Relaxed crystal structures

PbAl2Te4 (P4/nbm), relaxed in HSEsol:
{"group": "P4/nbm", "origin": 2, "cell": {"a": 8.072, "c": 6.659}, "sites": [["Pb", "2a", 0.25, 0.25, 0], ["Al", "2c", 0.75, 0.25, 0], ["Al", "2d", 0.75, 0.25, 0.5], ["Te", "8m", 0.0725, 0.9275, 0.2473]]}

CaPb7Al16Te32 (I422), relaxed in HSEsol:
{"group": "I422", "cell": {"a": 16.134, "c": 13.316}, "sites": [["Ca", "2a", 0, 0, 0], ["Pb", "2b", 0, 0, 0.5], ["Pb", "4c", 0, 0.5, 0], ["Pb", "8g", 0.2486, 0.2486, 0], ["Al", "8h", 0.2494, 0, 0], ["Al", "8i", 0.2499, 0, 0.5], ["Al", "16k", 0.0005, 0.2495, 0.2503], ["Te", "16k", 0.0885, 0.1601, 0.1235], ["Te", "16k", 0.0888, 0.1612, 0.6237], ["Te", "16k", 0.0885, 0.3381, 0.876], ["Te", "16k", 0.0888, 0.3389, 0.3763]]}

CaAl2Te4 (P4/nbm), relaxed in HSEsol:
{"group": "P4/nbm", "origin": 2, "cell": {"a": 8.005, "c": 6.654}, "sites": [["Ca", "2a", 0.25, 0.25, 0], ["Al", "2c", 0.75, 0.25, 0], ["Al", "2d", 0.75, 0.25, 0.5], ["Te", "8m", 0.0714, 0.9286, 0.2472]]}

Pb7CdAl16Te32 (I422), relaxed in HSEsol:
{"group": "I422", "cell": {"a": 16.096, "c": 13.311}, "sites": [["Pb", "2a", 0, 0, 0], ["Pb", "4c", 0, 0.5, 0], ["Pb", "8g", 0.254, 0.254, 0], ["Cd", "2b", 0, 0, 0.5], ["Al", "8h", 0.2498, 0, 0], ["Al", "8i", 0.2496, 0, 0.5], ["Al", "16k", 0.0003, 0.2488, 0.7503], ["Te", "16k", 0.0865, 0.1573, 0.6225], ["Te", "16k", 0.0887, 0.3384, 0.376], ["Te", "16k", 0.0888, 0.3389, 0.8758], ["Te", "16k", 0.0897, 0.1613, 0.1234]]}

Pb7Al16SbTe32 (I422), relaxed in HSEsol:
{"group": "I422", "cell": {"a": 16.118, "c": 13.24}, "sites": [["Pb", "2a", 0, 0, 0], ["Pb", "4c", 0, 0.5, 0], ["Pb", "8g", 0.2513, 0.2513, 0], ["Al", "8h", 0.2496, 0, 0], ["Al", "8i", 0.2505, 0, 0.5], ["Al", "16k", 0.0001, 0.2494, 0.75], ["Sb", "2b", 0, 0, 0.5], ["Te", "16k", 0.0881, 0.159, 0.6224], ["Te", "16k", 0.089, 0.3393, 0.3759], ["Te", "16k", 0.089, 0.3391, 0.8762], ["Te", "16k", 0.0898, 0.1608, 0.1239]]}

Pb7MgAl16Te32 (I422), relaxed in HSEsol:
{"group": "I422", "cell": {"a": 16.081, "c": 13.313}, "sites": [["Pb", "2a", 0, 0, 0], ["Pb", "4c", 0, 0.5, 0], ["Pb", "8g", 0.2535, 0.2535, 0], ["Mg", "2b", 0, 0, 0.5], ["Al", "8h", 0.2496, 0, 0], ["Al", "8i", 0.2492, 0, 0.5], ["Al", "16k", 0.0003, 0.2482, 0.75], ["Te", "16k", 0.0862, 0.1564, 0.6223], ["Te", "16k", 0.0886, 0.3383, 0.376], ["Te", "16k", 0.0888, 0.3385, 0.8756], ["Te", "16k", 0.0899, 0.1611, 0.1235]]}

AgPb7Al16Te32 (I422), relaxed in HSEsol:
{"group": "I422", "cell": {"a": 16.064, "c": 13.353}, "sites": [["Ag", "2a", 0, 0, 0], ["Pb", "2b", 0, 0, 0.5], ["Pb", "4c", 0, 0.5, 0], ["Pb", "8g", 0.244, 0.244, 0], ["Al", "8h", 0.2474, 0, 0], ["Al", "8i", 0.2499, 0, 0.5], ["Al", "16k", 0.0015, 0.2489, 0.2501], ["Te", "16k", 0.0875, 0.1574, 0.1234], ["Te", "16k", 0.0882, 0.3378, 0.8762], ["Te", "16k", 0.0893, 0.1616, 0.6239], ["Te", "16k", 0.0887, 0.3395, 0.3762]]}

Pb7BiAl16Te32 (I422), relaxed in HSEsol:
{"group": "I422", "cell": {"a": 16.148, "c": 13.239}, "sites": [["Pb", "2a", 0, 0, 0], ["Pb", "4c", 0, 0.5, 0], ["Pb", "8g", 0.2507, 0.2507, 0], ["Bi", "2b", 0, 0, 0.5], ["Al", "8h", 0.2495, 0, 0], ["Al", "8i", 0.2514, 0, 0.5], ["Al", "16k", 0.0003, 0.2501, 0.2498], ["Te", "16k", 0.0887, 0.1609, 0.6227], ["Te", "16k", 0.0888, 0.339, 0.8764], ["Te", "16k", 0.0893, 0.3396, 0.3759], ["Te", "16k", 0.0895, 0.1607, 0.1239]]}

SrPb7Al16Te32 (I422), relaxed in HSEsol:
{"group": "I422", "cell": {"a": 16.172, "c": 13.34}, "sites": [["Sr", "2a", 0, 0, 0], ["Pb", "2b", 0, 0, 0.5], ["Pb", "4c", 0, 0.5, 0], ["Pb", "8g", 0.2502, 0.2502, 0], ["Al", "8h", 0.25, 0, 0], ["Al", "8i", 0.2501, 0, 0.5], ["Al", "16k", 0.0002, 0.2506, 0.2504], ["Te", "16k", 0.0882, 0.1614, 0.6236], ["Te", "16k", 0.0885, 0.3389, 0.3769], ["Te", "16k", 0.0886, 0.3383, 0.8764], ["Te", "16k", 0.09, 0.1633, 0.1242]]}
